Relaxed structures from a DFT study of the aqueous cleavage of the Ti-N bond of Ti(OOH)(OH)2-NHTi(OH)3 (a cluster model of titanium nitride in peroxide) by H3PO4; 3 further explicit waters

They can include metastable forms and fragments. Learned potentials proposed many of the starting structures.

The reactants' complex (16 H, 1 N, 14 O, 1 P and 2 Ti atoms, singlet), relaxed in B3LYP-D4 in a continuum of water:
34
pbc="F F F"
O 1.252 -2.903 -0.086
O 1.886 -2.861 -1.392
Ti 0.271 -1.961 -1.72
O 0.117 -1.308 -3.433
O -0.873 -3.362 -1.967
N -1.085 -1.056 -0.357
Ti -2.088 0.616 -0.883
O -3.166 0.152 -2.242
O -0.794 1.765 -1.317
O -2.968 1.148 0.613
O 2.502 -1.609 1.682
P 2.006 -0.216 1.971
O 2.712 0.372 3.285
O 0.462 -0.342 2.306
O 2.25 0.812 0.894
O -0.96 1.829 2.476
O 1.331 -0.09 -1.426
O 0.664 2.938 0.533
H -1.762 1.613 1.953
H 0.619 -0.538 -3.743
H -1.774 -3.32 -2.326
H -1.768 -1.773 -0.088
H -3.026 0.313 -3.19
H -0.276 2.324 -0.656
H -3.915 1.05 0.804
H 1.825 -2.331 0.566
H 2.658 -0.208 4.064
H -0.066 0.524 2.403
H 1.736 0.172 -0.55
H -0.446 2.424 1.885
H -0.56 -0.831 0.501
H 0.747 0.665 -1.641
H 1.343 2.224 0.681
H 1.149 3.766 0.4

The products' complex (16 H, 1 N, 14 O, 1 P and 2 Ti atoms, singlet), relaxed in B3LYP-D4 in a continuum of water:
34
pbc="F F F"
O -0.579 -1.674 -2.698
O -1.81 -2.236 -2.129
Ti -1.209 -0.777 -1.136
O -1.92 -1.405 0.469
O -2.116 0.744 -1.604
N -1.552 3.381 -0.559
Ti -0.287 3.412 1.116
O -0.466 5.068 1.844
O -0.924 2.191 2.216
O 1.324 3.085 0.482
O 0.523 -0.142 -0.572
P 1.931 -0.381 0.01
O 1.768 -1.292 1.293
O 2.651 0.871 0.378
O 2.782 -1.187 -1.043
O -0.629 -0.349 2.628
O 1.428 -3.235 -1.942
O 0.816 -3.63 0.704
H 0.654 -2.743 -2.338
H -1.184 3.958 -1.323
H -3.069 0.752 -1.794
H -1.693 2.422 -0.935
H 0.131 5.803 1.625
H -0.776 1.194 2.372
H 1.855 2.222 0.438
H -2.132 -2.339 0.621
H 1.398 -2.226 1.109
H -2.482 3.75 -0.33
H 0.286 -0.61 2.409
H -1.158 -0.754 1.894
H 1.771 -3.833 -2.623
H 2.331 -2.008 -1.426
H 1.315 -4.359 1.105
H 1.02 -3.669 -0.261

An intermediate (16 H, 1 N, 14 O, 1 P and 2 Ti atoms, singlet), relaxed in B3LYP-D4 in a continuum of water:
34
pbc="F F F"
O 0.148 -2.374 -0.227
O 1.173 -2.288 -1.249
Ti 1.225 -0.504 -0.687
O 2.71 0.339 -1.124
O 2.181 -1.119 1.152
N 0.047 0.062 -2.337
Ti -1.97 -0.37 -2.275
O -2.052 -1.859 -1.472
O -2.796 0.959 -1.235
O -2.616 -0.461 -3.985
O -2.04 1.588 1.155
P -0.726 0.87 1.638
O -1.131 -0.517 2.258
O -0.012 1.684 2.663
O 0.121 0.616 0.367
O 3.946 2.063 0.407
O 2.622 1.086 2.595
O -2.979 -1.871 1.076
H -0.732 -2.316 -0.74
H 3.224 1.036 -0.597
H 1.647 -1.725 1.69
H -2.36 1.331 0.221
H -3.825 -1.4 1.13
H -3.156 1.746 -1.676
H -2.936 -1.266 -4.42
H -2.739 -1.874 0.113
H 2.409 -0.35 1.75
H 0.456 -0.358 -3.18
H 3.689 2.979 0.22
H 0.139 1.078 -2.457
H 3.017 1.045 3.479
H 1.68 1.379 2.717
H 3.498 1.833 1.258
H -1.861 -1.044 1.773

An intermediate (16 H, 1 N, 14 O, 1 P and 2 Ti atoms, singlet), relaxed in B3LYP-D4 in a continuum of water:
34
pbc="F F F"
O 2.638 -1.631 -1.423
O 3.259 -1.979 -0.152
Ti 1.537 -2.028 0.638
O 0.857 -3.629 -0.562
O 1.631 -2.874 2.045
N 1.873 -0.066 1.488
Ti 1.831 1.585 0.331
O 1.888 1.003 -1.389
O 3.321 2.544 0.685
O 0.31 2.425 0.72
O -0.663 -2.268 -2.121
P -1.207 -1.148 -1.289
O -0.726 0.221 -1.959
O -2.668 -1.101 -0.983
O -0.387 -1.202 0.131
O -1.388 0.3 1.916
O -1.819 2.381 -0.875
O -3.619 0.914 0.472
H 2.67 -0.642 -1.462
H 0.244 -3.262 -1.277
H -0.814 -0.605 0.878
H 2.8 -0.145 1.921
H 1.015 0.708 -1.749
H 3.367 3.342 1.239
H -2.283 0.546 1.58
H 0.375 -4.335 -0.103
H -1.18 1.047 -1.611
H 1.219 0.053 2.269
H -4.577 0.945 0.613
H -0.862 1.116 1.814
H -2.113 3.129 -1.417
H -0.491 2.503 0.124
H -3.425 0.12 -0.096
H -2.613 2.033 -0.395

A reactant or product on its own (5 H, 8 O, 1 P and 1 Ti atoms, singlet), relaxed in B3LYP-D4 in a continuum of water:
15
pbc="F F F"
O -1.583 -1.983 1.433
P -0.203 -1.449 0.892
O 0.145 -2.145 -0.377
O 0.774 -1.746 2.101
O -0.285 0.09 0.724
Ti 0.077 1.381 -0.644
O 1.229 2.562 0.073
O -1.346 2.337 -1.199
O 1.151 0.616 -1.96
O -0.059 -0.183 -2.126
H -1.9 -1.591 2.267
H 1.682 -1.41 1.998
H 2.147 2.447 0.37
H -1.948 2.116 -1.93
H 0.119 -1.043 -1.622
